Relaxed structures from a DFT study of these cases:
- tetrakis(dimethylamido)hafnium adsorbed on a full inhibitor layer of trimethoxy(phenyl)silane (bound by SiPh(OMe)3 + H* → SiC8H11O2* + CH4O; 2.5 per nm²) on amorphous HfO2 with 6.7 OH per nm²
- the reaction Hf(NMe2)4 → HfC8H24N4(H)* (in which the surface's O-H bond parts, with what it took from the surface in brackets; Hf(NMe2)4 = tetrakis(dimethylamido)hafnium) at a full inhibitor layer of trimethoxy(phenyl)silane (bound by SiPh(OMe)3 + H* → SiC8H11O2* + CH4O; 2.5 per nm²) on amorphous HfO2 with 6.7 OH per nm²
- the reaction O-[C8H11O2Si]* + Hf(NMe2)4 → O-Hf(NMe2)3* + [C8H11O2Si]NMe2* (Hf(NMe2)4 = tetrakis(dimethylamido)hafnium) at a full inhibitor layer of trimethoxy(phenyl)silane (bound by SiPh(OMe)3 + H* → SiC8H11O2* + CH4O; 2.5 per nm²) on amorphous HfO2 with 6.7 OH per nm²
- the reaction O-H* + Hf(NMe2)4 → O-Hf(NMe2)3* + HNMe2 (Hf(NMe2)4 = tetrakis(dimethylamido)hafnium) at a full inhibitor layer of trimethoxy(phenyl)silane (bound by SiPh(OMe)3 + H* → SiC8H11O2* + CH4O; 2.5 per nm²) on amorphous HfO2 with 6.7 OH per nm²
- tetrakis(dimethylamido)hafnium adsorbed on a full inhibitor layer of trimethoxy(phenyl)silane (bound by SiPh(OMe)3 + H* → SiC8H11O2* + CH4O; 2.5 per nm²), less one molecule per cell, on amorphous HfO2 with 6.7 OH per nm²
- the reaction Hf(NMe2)4 → HfC8H24N4(H)* (in which the surface's O-H bond parts, with what it took from the surface in brackets; Hf(NMe2)4 = tetrakis(dimethylamido)hafnium) at a full inhibitor layer of trimethoxy(phenyl)silane (bound by SiPh(OMe)3 + H* → SiC8H11O2* + CH4O; 2.5 per nm²), less one molecule per cell, on amorphous HfO2 with 6.7 OH per nm²
- the reaction O-H* + Hf(NMe2)4 → O-Hf(NMe2)3* + HNMe2 (Hf(NMe2)4 = tetrakis(dimethylamido)hafnium) at a full inhibitor layer of trimethoxy(phenyl)silane (bound by SiPh(OMe)3 + H* → SiC8H11O2* + CH4O; 2.5 per nm²), less one molecule per cell, on amorphous HfO2 with 6.7 OH per nm²
- the reaction O-[C8H11O2Si]* + Hf(NMe2)4 → O-Hf(NMe2)3* + [C8H11O2Si]NMe2* (Hf(NMe2)4 = tetrakis(dimethylamido)hafnium) at a full inhibitor layer of trimethoxy(phenyl)silane (bound by SiPh(OMe)3 + H* → SiC8H11O2* + CH4O; 2.5 per nm²), less one molecule per cell, on amorphous HfO2 with 6.7 OH per nm²

They can include metastable forms and reference structures, such as a clean host or a free molecule. Learned potentials proposed many of the starting structures, and made any amorphous part.

A slab (C24H58Hf29N4O67Si2), relaxed in r2SCAN+rVV10 with the first 49 atoms held:
184
Lattice="11.0452 0 0 -0.3012 10.8186 0 0 0 32.5" pbc="T T F"
H 3.936 6.808 6
O 4.147 7.473 6.655
H 0.503 1.544 7.021
H 2.618 3.776 7.005
O 1.034 0.885 7.479
O 1.971 3.436 7.627
H 6.892 8.544 7.691
O 1.544 9.102 7.869
O 9.528 8.735 8.066
Hf 3.057 7.979 8.209
H 4.377 10.627 8.22
O 2.018 6.307 8.3
O 4.565 9.685 8.312
O 6.901 8.257 8.61
Hf -0.088 9.996 8.559
O 10.165 4.413 8.75
Hf 2.333 1.742 8.914
O 4.261 1.958 8.916
Hf 1.026 4.792 8.981
H 6.879 6.044 8.958
O 9.872 0.572 9.287
O 6.962 5.309 9.578
O 7.571 2.533 9.751
Hf 8.725 8.243 9.782
O 1.72 0.124 9.932
Hf 5.617 9.168 10.042
O 1.548 3.061 10.13
Hf 8.717 4.309 10.109
O 3.958 7.954 10.117
Hf 5.618 2.347 10.356
O 9.403 6.454 10.389
O 10.53 9.066 10.431
O 5.564 0.263 10.567
Hf 8.797 1.012 10.78
O 7.66 9.826 10.836
O 0.983 5.385 10.872
O 5.046 4.194 10.951
O 6.887 7.56 10.973
O 9.74 2.813 11.216
Hf 6.206 5.764 11.69
O 1.466 8.172 11.661
Hf 0.733 10.249 11.7
Hf -0.152 6.857 11.828
Hf 0.517 3.438 11.92
O 7.726 4.499 11.956
O 4.279 2.079 12.061
O 6.846 1.814 12.203
Hf 3.387 7.977 12.179
O 5.192 9.052 12.168
O 9.975 0.189 12.267
O 1.005 1.5 12.379
O 4.184 6.132 12.352
O 2.791 10.182 12.543
Hf 5.177 0.313 12.622
O 10.295 5.029 12.616
Hf 7.393 8.7 12.739
Hf 4.017 3.942 12.831
O 9.415 8.114 12.773
O 2.051 3.978 13.179
O 6.81 6.891 13.488
O 6.694 10.468 13.474
Hf 7.485 3.175 13.591
O 5.804 4.334 13.583
O 0.447 9.93 13.73
O 0.374 6.879 13.914
Hf 10.809 1.094 14.018
O 8.864 1.763 14.243
O 2.992 8.125 14.233
O -0.044 3.166 14.33
O 4.436 0.21 14.497
Hf 10.227 5.15 14.603
Hf 10.144 8.625 14.733
Hf 2.279 10.086 14.69
O 3.894 2.815 14.839
H 5.749 5.038 14.815
O 7.967 8.813 14.829
O 8.296 4.683 14.859
Hf 7.895 0.182 15.112
O 6.549 1.92 15.075
O 3.186 5.263 15.077
O 1.593 1.22 15.162
Hf 1.922 3.359 15.217
Hf 7.403 6.785 15.435
Hf 1.88 6.854 15.368
O 9.622 10.567 15.407
O 9.454 6.876 15.621
O 5.807 5.507 15.738
O 0.743 5.101 15.896
O 0.932 8.619 15.858
Hf 4.856 1.465 16.018
O 3.178 10.324 16.593
O 6.205 10.774 16.654
H 6.329 3.457 16.805
Hf 4.172 4.905 16.813
O 6.422 8 16.767
H 6.095 9.8 16.8
H 0.707 0.344 17.212
O 5.475 3.2 17.178
O 2.717 3.544 17.162
O 3.021 6.716 17.175
H 5.756 7.563 17.309
H 9.682 5.164 17.51
O 7.697 5.616 17.815
H 3.295 7.384 17.813
H 9.175 10.55 17.891
H 10.944 3.289 18.058
H 0.81 5.612 18.112
C 0.259 10.567 18.109
C 9.061 5.684 18.237
Si 3.08 10.376 18.176
O 4.075 1.077 18.296
H 9.395 6.724 18.292
H 8.073 2.981 18.401
O 5.105 5.681 18.531
C 10.015 10.219 18.49
H 2.078 3.772 18.575
C 1.368 10.108 18.833
O 3.979 9.303 19.025
H 5.817 10.304 19.004
C 0.236 3.127 19.087
Si 6.591 5.509 19.064
H 0.549 2.087 19.181
H 9.186 5.202 19.212
C 1.042 5.443 19.166
H 4.224 2.863 19.283
C 7.716 2.885 19.423
N 1.384 4.009 19.381
H 1.909 6.066 19.408
C 4.274 1.798 19.507
H 5.842 8.61 19.543
C 9.804 9.402 19.594
C 5.28 9.541 19.571
H 8.596 0.943 19.67
H 10.45 3.327 19.765
H 0.199 5.73 19.797
H 5.256 1.576 19.923
H 8.792 9.116 19.863
C 1.138 9.273 19.935
C 6.963 3.921 19.99
C 8.013 1.729 20.134
O 6.884 6.732 20.132
H 3.498 1.533 20.23
C -0.153 8.928 20.32
H 3.853 6.668 20.42
H 1.987 8.875 20.481
H 5.178 9.869 20.612
H 8.862 6.794 20.77
C 7.839 6.832 21.157
H 10.737 8.277 21.175
C 6.509 3.743 21.304
H 0.721 1.389 21.375
C 7.571 1.585 21.445
Hf 1.933 4.131 21.506
C 3.894 6.689 21.509
H 2.079 0.33 21.701
H 7.703 7.794 21.661
H 5.903 4.516 21.77
H 4.957 6.713 21.779
H 7.723 6.034 21.899
H 3.442 7.626 21.868
H 7.816 0.689 22.006
C 6.814 2.594 22.029
C 1.516 1.183 22.1
N 3.232 5.539 22.091
H 10.306 2.815 22.156
H 9.199 4.181 22.169
N 2.381 2.331 22.298
N 0.195 4.697 22.371
C 10.129 3.794 22.605
H 4.124 1.202 22.665
H 10.087 6.438 22.681
H 0.793 6.667 22.802
H 1.039 0.862 23.038
C -0.023 5.974 23.02
C 3.514 1.99 23.13
H 6.47 2.488 23.051
H 4.161 2.856 23.278
C 3.375 5.497 23.537
H 9.953 3.638 23.68
H 4.42 5.337 23.84
H 2.779 4.682 23.972
H 3.028 6.431 24.002
H 3.195 1.623 24.117
H -0.098 5.863 24.113

A slab (C24H58Hf29N4O67Si2), relaxed in r2SCAN+rVV10 with the first 49 atoms held:
184
Lattice="11.0452 0 0 -0.3012 10.8186 0 0 0 32.5" pbc="T T F"
H 3.936 6.808 6
O 4.147 7.473 6.655
H 0.503 1.544 7.021
H 2.618 3.776 7.005
O 1.034 0.885 7.479
O 1.971 3.436 7.627
H 6.892 8.544 7.691
O 1.544 9.102 7.869
O 9.528 8.735 8.066
Hf 3.057 7.979 8.209
H 4.377 10.627 8.22
O 2.018 6.307 8.3
O 4.565 9.685 8.312
O 6.901 8.257 8.61
Hf -0.088 9.996 8.559
O 10.165 4.413 8.75
Hf 2.333 1.742 8.914
O 4.261 1.958 8.916
Hf 1.026 4.792 8.981
H 6.879 6.044 8.958
O 9.872 0.572 9.287
O 6.962 5.309 9.578
O 7.571 2.533 9.751
Hf 8.725 8.243 9.782
O 1.72 0.124 9.932
Hf 5.617 9.168 10.042
O 1.548 3.061 10.13
Hf 8.717 4.309 10.109
O 3.958 7.954 10.117
Hf 5.618 2.347 10.356
O 9.403 6.454 10.389
O 10.53 9.066 10.431
O 5.564 0.263 10.567
Hf 8.797 1.012 10.78
O 7.66 9.826 10.836
O 0.983 5.385 10.872
O 5.046 4.194 10.951
O 6.887 7.56 10.973
O 9.74 2.813 11.216
Hf 6.206 5.764 11.69
O 1.466 8.172 11.661
Hf 0.733 10.249 11.7
Hf -0.152 6.857 11.828
Hf 0.517 3.438 11.92
O 7.726 4.499 11.956
O 4.279 2.079 12.061
O 6.846 1.814 12.203
Hf 3.387 7.977 12.179
O 5.192 9.052 12.168
O 9.974 0.19 12.267
O 1.003 1.5 12.377
O 4.184 6.132 12.352
O 2.79 10.183 12.542
Hf 5.178 0.314 12.623
O 10.295 5.029 12.616
Hf 7.393 8.7 12.739
Hf 4.017 3.942 12.832
O 9.416 8.114 12.773
O 2.051 3.978 13.179
O 6.81 6.892 13.488
O 6.695 10.469 13.473
Hf 7.485 3.174 13.592
O 5.805 4.334 13.584
O 0.446 9.93 13.729
O 0.376 6.878 13.914
Hf 10.808 1.094 14.018
O 8.864 1.762 14.244
O 2.993 8.124 14.232
O -0.045 3.167 14.328
O 4.436 0.208 14.497
Hf 10.228 5.15 14.603
Hf 10.144 8.625 14.734
Hf 2.278 10.086 14.69
O 3.894 2.813 14.836
H 5.75 5.036 14.817
O 7.967 8.813 14.827
O 8.296 4.685 14.856
Hf 7.894 0.181 15.112
O 6.547 1.918 15.073
O 3.187 5.262 15.075
O 1.592 1.22 15.158
Hf 1.922 3.358 15.216
Hf 7.403 6.784 15.434
Hf 1.882 6.853 15.369
O 9.622 10.566 15.407
O 9.454 6.875 15.621
O 5.808 5.505 15.74
O 0.744 5.1 15.895
O 0.934 8.62 15.857
Hf 4.854 1.465 16.018
O 3.173 10.336 16.594
O 6.203 10.774 16.653
H 6.332 3.457 16.809
Hf 4.173 4.902 16.814
O 6.422 8 16.764
H 6.094 9.8 16.8
H 0.705 0.335 17.194
O 5.477 3.198 17.178
O 2.719 3.54 17.159
O 3.023 6.716 17.174
H 5.76 7.563 17.311
H 9.686 5.168 17.535
O 7.699 5.62 17.826
H 3.294 7.382 17.814
H 9.169 10.579 17.898
H 10.944 3.286 18.086
H 0.818 5.604 18.127
C 0.256 10.579 18.104
Si 3.075 10.383 18.178
O 4.079 1.08 18.301
C 9.062 5.698 18.252
H 9.392 6.74 18.292
H 8.075 2.984 18.416
O 5.103 5.679 18.531
C 10.01 10.254 18.501
H 2.083 3.762 18.584
C 1.362 10.128 18.836
O 3.97 9.301 19.02
H 5.816 10.29 19.002
C 0.243 3.126 19.112
Si 6.588 5.51 19.071
H 0.549 2.084 19.207
H 9.185 5.233 19.236
C 1.059 5.436 19.179
H 4.209 2.859 19.303
C 7.716 2.89 19.438
N 1.398 4.002 19.394
H 1.929 6.059 19.413
C 4.302 1.793 19.511
H 5.825 8.602 19.559
C 5.269 9.537 19.573
C 9.796 9.474 19.631
H 8.595 0.949 19.691
H 10.464 3.334 19.798
H 0.222 5.727 19.817
H 5.308 1.601 19.883
H 8.782 9.213 19.918
C 6.963 3.927 20.001
C 1.13 9.327 19.961
O 6.867 6.732 20.141
C 8.011 1.735 20.152
H 3.567 1.495 20.263
H 3.865 6.686 20.408
C -0.162 9.008 20.364
H 1.978 8.934 20.513
H 5.162 9.877 20.61
H 8.841 7.01 20.721
C 7.846 6.841 21.144
H 10.725 8.388 21.241
H 0.855 1.373 21.344
C 6.507 3.754 21.316
C 7.563 1.593 21.461
Hf 1.975 4.135 21.513
C 3.886 6.73 21.497
H 2.214 0.342 21.746
H 5.906 4.532 21.781
H 7.885 5.944 21.772
H 4.943 6.786 21.785
H 3.404 7.663 21.828
H 7.595 7.697 21.78
H 7.802 0.696 22.023
C 6.809 2.606 22.043
C 1.617 1.19 22.108
N 3.241 5.576 22.09
H 10.392 2.757 22.238
H 9.246 4.09 22.184
N 2.451 2.355 22.335
N 0.226 4.672 22.369
C 10.185 3.75 22.641
H 10.081 6.402 22.591
H 0.78 6.67 22.724
H 4.176 1.251 22.829
H 1.103 0.869 23.025
C -0.025 5.971 22.961
H 6.463 2.503 23.065
C 3.535 2.045 23.24
H 4.166 2.919 23.407
C 3.365 5.571 23.538
H 10.008 3.639 23.722
H 4.41 5.444 23.858
H 2.784 4.753 23.987
H 2.99 6.507 23.975
H -0.111 5.906 24.057
H 3.16 1.697 24.215

A slab (C16H34Hf28O67Si2), relaxed in r2SCAN+rVV10 with the first 49 atoms held:
147
Lattice="11.0452 0 0 -0.3012 10.8186 0 0 0 30" pbc="T T F"
H 3.936 6.808 6
O 4.147 7.473 6.655
H 0.503 1.544 7.021
H 2.618 3.776 7.005
O 1.034 0.885 7.479
O 1.971 3.436 7.627
H 6.892 8.544 7.691
O 1.544 9.102 7.87
O 9.528 8.735 8.066
Hf 3.057 7.979 8.209
H 4.377 10.627 8.22
O 2.018 6.307 8.3
O 4.565 9.685 8.312
O 6.901 8.257 8.61
Hf -0.088 9.996 8.559
O 10.165 4.413 8.75
Hf 2.333 1.742 8.914
O 4.261 1.958 8.916
Hf 1.026 4.792 8.981
H 6.879 6.044 8.958
O 9.872 0.572 9.287
O 6.962 5.309 9.578
O 7.571 2.533 9.751
Hf 8.725 8.243 9.782
O 1.72 0.124 9.932
Hf 5.617 9.168 10.042
O 1.548 3.061 10.13
Hf 8.717 4.309 10.109
O 3.958 7.954 10.117
Hf 5.618 2.347 10.356
O 9.403 6.454 10.389
O 10.53 9.066 10.431
O 5.564 0.263 10.567
Hf 8.797 1.012 10.78
O 7.66 9.826 10.836
O 0.983 5.385 10.872
O 5.046 4.194 10.951
O 6.887 7.56 10.973
O 9.74 2.813 11.216
Hf 6.206 5.764 11.69
O 1.466 8.172 11.661
Hf 0.733 10.249 11.7
Hf -0.152 6.857 11.828
Hf 0.517 3.438 11.92
O 7.726 4.499 11.956
O 4.279 2.079 12.061
O 6.846 1.814 12.203
Hf 3.387 7.977 12.179
O 5.192 9.052 12.168
O 9.977 0.182 12.263
O 1.007 1.499 12.357
O 4.185 6.133 12.354
Hf 5.164 0.302 12.628
O 10.287 5.045 12.606
O 2.786 10.185 12.561
Hf 7.386 8.693 12.748
Hf 4.032 3.942 12.813
O 9.415 8.12 12.773
O 2.063 4.028 13.155
O 6.81 6.88 13.492
O 6.693 10.467 13.479
Hf 7.492 3.174 13.587
O 5.805 4.333 13.582
O 0.457 9.926 13.734
O 0.373 6.891 13.923
Hf 10.793 1.08 14.001
O -0.051 3.165 14.222
O 8.862 1.758 14.26
O 2.992 8.118 14.25
O 4.451 0.116 14.528
Hf 10.216 5.165 14.59
Hf 10.14 8.625 14.724
O 3.865 2.793 14.776
O 8.286 4.696 14.836
H 5.731 4.981 14.844
O 7.973 8.805 14.831
Hf 2.254 10.095 14.752
O 6.54 1.934 15.04
Hf 7.894 0.174 15.123
O 1.571 1.238 15.1
Hf 1.882 3.348 15.111
O 3.207 5.238 15.152
Hf 1.887 6.832 15.379
Hf 7.397 6.769 15.45
O 9.622 10.552 15.401
O 9.461 6.883 15.607
O 0.755 5.039 15.83
O 5.803 5.44 15.771
Hf 4.847 1.488 15.946
O 0.983 8.654 15.875
O 6.485 0.001 16.644
O 6.262 8.014 16.61
H 6.027 9.856 16.793
O 3.114 10.763 16.752
Hf 4.206 4.974 16.895
O 2.718 3.412 17.129
H 5.55 7.632 17.136
H 6.251 3.331 17.218
O 2.901 6.652 17.225
O 5.309 3.135 17.299
H 9.012 4.192 17.31
H -0.003 10.288 17.537
H 9.868 5.721 17.63
O 7.802 5.823 17.713
H 2.967 7.413 17.832
H 2.212 3.177 17.916
C 9.028 5.095 17.925
H 9.252 0.604 18.175
H 7.867 8.907 18.232
C 0.326 0.268 18.272
Si 2.813 10.606 18.331
O 5.214 5.876 18.422
C 10.193 0.92 18.618
O 2.806 8.992 18.692
C 1.549 0.644 18.846
H 9.13 4.807 18.97
Si 6.702 6.084 18.973
O 4.312 0.507 19.191
H 8.991 7.929 19.204
C 8.03 8.457 19.215
H 5.322 9.684 19.154
H 6.366 0.468 19.311
C 10.211 1.968 19.533
O 6.954 7.592 19.545
C 5.211 10.674 19.603
H 5.767 3.318 19.694
C 1.552 1.703 19.766
H 9.289 2.468 19.811
C 2.601 8.569 20.043
H 8.077 9.244 19.97
C 0.373 2.365 20.101
H 2.488 2.005 20.226
H 1.574 8.217 20.165
H 3.296 7.755 20.256
C 6.484 3.633 20.447
C 7.074 4.901 20.365
H 5.201 10.558 20.691
H 0.39 3.181 20.815
H 2.782 9.382 20.752
H 8.435 6.256 21.339
C 7.984 5.268 21.365
H 6.323 1.795 21.542
C 6.798 2.767 21.489
C 8.311 4.4 22.4
C 7.717 3.144 22.461
H 9.019 4.705 23.162
H 7.965 2.465 23.269

A slab (C24H58Hf29N4O67Si2), relaxed in r2SCAN+rVV10 with the first 49 atoms held:
184
Lattice="11.0452 0 0 -0.3012 10.8186 0 0 0 32.5" pbc="T T F"
H 3.936 6.808 6
O 4.147 7.473 6.655
H 0.503 1.544 7.021
H 2.618 3.776 7.005
O 1.034 0.885 7.479
O 1.971 3.436 7.627
H 6.892 8.544 7.691
O 1.544 9.102 7.869
O 9.528 8.735 8.066
Hf 3.057 7.979 8.209
H 4.377 10.627 8.22
O 2.018 6.307 8.3
O 4.565 9.685 8.312
O 6.901 8.257 8.61
Hf -0.088 9.996 8.559
O 10.165 4.413 8.75
Hf 2.333 1.742 8.914
O 4.261 1.958 8.916
Hf 1.026 4.792 8.981
H 6.879 6.044 8.958
O 9.872 0.572 9.287
O 6.962 5.309 9.578
O 7.571 2.533 9.751
Hf 8.725 8.243 9.782
O 1.72 0.124 9.932
Hf 5.617 9.168 10.042
O 1.548 3.061 10.13
Hf 8.717 4.309 10.109
O 3.958 7.954 10.117
Hf 5.618 2.347 10.356
O 9.403 6.454 10.389
O 10.53 9.066 10.431
O 5.564 0.263 10.567
Hf 8.797 1.012 10.78
O 7.66 9.826 10.836
O 0.983 5.385 10.872
O 5.046 4.194 10.951
O 6.887 7.56 10.973
O 9.74 2.813 11.216
Hf 6.206 5.764 11.69
O 1.466 8.172 11.661
Hf 0.733 10.249 11.7
Hf -0.152 6.857 11.828
Hf 0.517 3.438 11.92
O 7.726 4.499 11.956
O 4.279 2.079 12.061
O 6.846 1.814 12.203
Hf 3.387 7.977 12.179
O 5.192 9.052 12.168
O 9.964 0.194 12.261
O 0.997 1.499 12.343
O 4.185 6.137 12.362
O 10.283 5.044 12.593
O 2.786 10.202 12.562
Hf 5.183 0.314 12.652
Hf 4.035 3.936 12.818
O 9.404 8.123 12.821
Hf 7.379 8.658 12.774
O 2.062 4.05 13.155
O 6.83 6.844 13.497
O 6.729 10.451 13.488
Hf 7.446 3.172 13.587
O 5.787 4.351 13.618
O 0.43 9.923 13.722
O 0.404 6.861 13.902
Hf 10.768 1.089 13.979
O -0.053 3.172 14.206
O 3.002 8.122 14.232
O 8.839 1.783 14.321
O 4.49 0.093 14.556
Hf 10.264 5.154 14.579
O 3.845 2.755 14.71
Hf 2.254 10.101 14.704
O 8.286 4.746 14.784
Hf 10.153 8.624 14.759
H 5.59 5.167 14.923
O 1.537 1.248 15.041
O 6.472 1.895 14.972
O 7.879 8.725 14.952
Hf 7.864 0.185 15.149
Hf 1.9 3.357 15.103
O 3.191 5.194 15.227
Hf 1.928 6.817 15.356
O 9.581 10.543 15.372
Hf 7.52 6.636 15.457
O 9.547 6.852 15.616
O 0.778 5.022 15.849
O 5.719 5.644 15.812
O 0.959 8.641 15.847
Hf 4.786 1.54 15.986
O 2.935 10.787 16.617
O 6.532 0.196 16.754
H 9.031 3.942 16.835
H 0.481 0.609 16.97
H 6.383 3.468 17.029
Hf 4.225 5.003 17.043
O 2.864 3.274 17.104
O 3.064 6.872 17.101
O 5.455 3.241 17.17
O 6.838 7.48 17.374
O 7.946 5.54 17.52
H 6.101 8.087 17.457
H 6.087 10.449 17.516
H 10.002 5.216 17.635
C 9.06 4.661 17.659
H 9.983 8.946 17.729
H 9.414 1.579 17.795
H 3.044 7.511 17.824
H 2.363 3.034 17.894
H 8.272 9.325 17.948
C 0.42 0.975 17.986
H 0.861 8.376 18.221
Si 2.713 10.788 18.203
C 9.158 8.921 18.449
O 4.446 0.735 18.538
C 10.276 1.515 18.452
H 9.005 4.108 18.592
H 2.065 5.309 18.646
H 4.94 8.508 18.642
C 1.54 0.884 18.825
Si 7.575 6.712 18.819
O 2.641 9.271 18.813
O 4.615 5.578 18.872
O 8.965 7.609 18.923
C 1.369 8.659 19.143
H 6.328 9.566 19.109
H 9.419 9.588 19.277
C 5.631 8.779 19.445
H 0.613 5.844 19.472
H 5.989 1.536 19.59
H 6.347 4.014 19.62
C 1.57 5.315 19.614
C 4.914 1.401 19.704
H 1.599 7.782 19.744
H 0.745 9.348 19.711
C 10.183 1.962 19.763
H 4.449 2.385 19.802
H 1.305 4.278 19.884
N 6.349 7.613 19.976
H 9.259 2.386 20.128
C 1.426 1.326 20.15
C 7.904 5.394 20.185
H 5.012 9.22 20.227
C 7.154 4.216 20.318
H 4.714 0.804 20.598
C 0.233 1.865 20.614
N 2.387 5.947 20.626
H 2.267 1.238 20.833
Hf 4.433 6.19 20.813
H 7.931 8.755 20.873
H 9.59 6.453 20.991
H 2.821 9.014 21.028
C 8.968 5.57 21.083
C 7.078 8.131 21.163
C 7.434 3.286 21.316
H 6.822 2.396 21.414
H 2.956 3.58 21.471
H 0.152 2.219 21.636
H 0.744 6.801 21.667
C 1.582 6.102 21.828
H 7.453 7.318 21.78
H 6.39 8.725 21.762
C 3.267 8.952 22.015
C 9.245 4.648 22.088
H 1.14 5.14 22.124
N 4.154 7.821 22.126
C 8.469 3.504 22.215
N 4.63 4.652 22.159
H 3.794 9.907 22.207
H 4.167 2.597 22.326
C 3.667 3.581 22.299
H 2.182 6.472 22.658
H 10.065 4.83 22.773
H 2.45 8.907 22.756
H 8.67 2.786 23.002
H 6.405 5.283 23.116
H 3.093 3.664 23.237
C 5.551 4.619 23.274
H 5.967 3.613 23.417
C 4.701 7.817 23.468
H 5.474 7.062 23.6
H 5.159 8.79 23.72
H 5.059 4.902 24.218
H 3.924 7.633 24.23
